Relaxed crystal structures

KLa(O2)2 (I-42d), relaxed in r2SCAN:
{"group": "I-42d", "cell": {"a": 6.957, "c": 8.46}, "sites": [["La", "4a", 0, 0, 0], ["K", "4b", 0, 0, 0.5], ["O", "16e", 0.1618, 0.3063, 0.0496]]}

K2LaNbO4(O2) (P-421m), relaxed in r2SCAN:
{"group": "P-42_1m", "cell": {"a": 5.968, "c": 9.122}, "sites": [["La", "2a", 0, 0, 0], ["K", "2b", 0, 0, 0.5], ["Nb", "2c", 0, 0.5, 0.2226], ["K", "2c", 0, 0.5, 0.7261], ["O", "4e", 0.0879, 0.5879, 0.4338], ["O", "4e", 0.2173, 0.7173, 0.142], ["O", "4e", 0.2803, 0.7803, 0.8332]]}

K3La(O2)3 (P63/mmc), no spin, relaxed in r2SCAN:
{"group": "P6_3/mmc", "cell": {"a": 8.776, "c": 6.637}, "sites": [["K", "6h", 0.8513, 0.7026, 0.25], ["La", "2c", "1/3", "2/3", 0.25], ["O", "12k", 0.1861, 0.3722, 0.1375]]}

KLa2NbO6 (P-31m), no spin, relaxed in r2SCAN:
{"group": "P-31m", "cell": {"a": 6.068, "c": 6.667}, "sites": [["Nb", "1a", 0, 0, 0], ["K", "1b", 0, 0, 0.5], ["La", "2c", "1/3", "2/3", 0], ["O", "6k", 0.2827, 0, 0.1574]]}

KLaO2 (P63/mmc), no spin, relaxed in r2SCAN:
{"group": "P6_3/mmc", "cell": {"a": 3.564, "c": 13.053}, "sites": [["K", "2a", 0, 0, 0], ["La", "2d", "1/3", "2/3", 0.75], ["O", "4f", "1/3", "2/3", 0.1462]]}
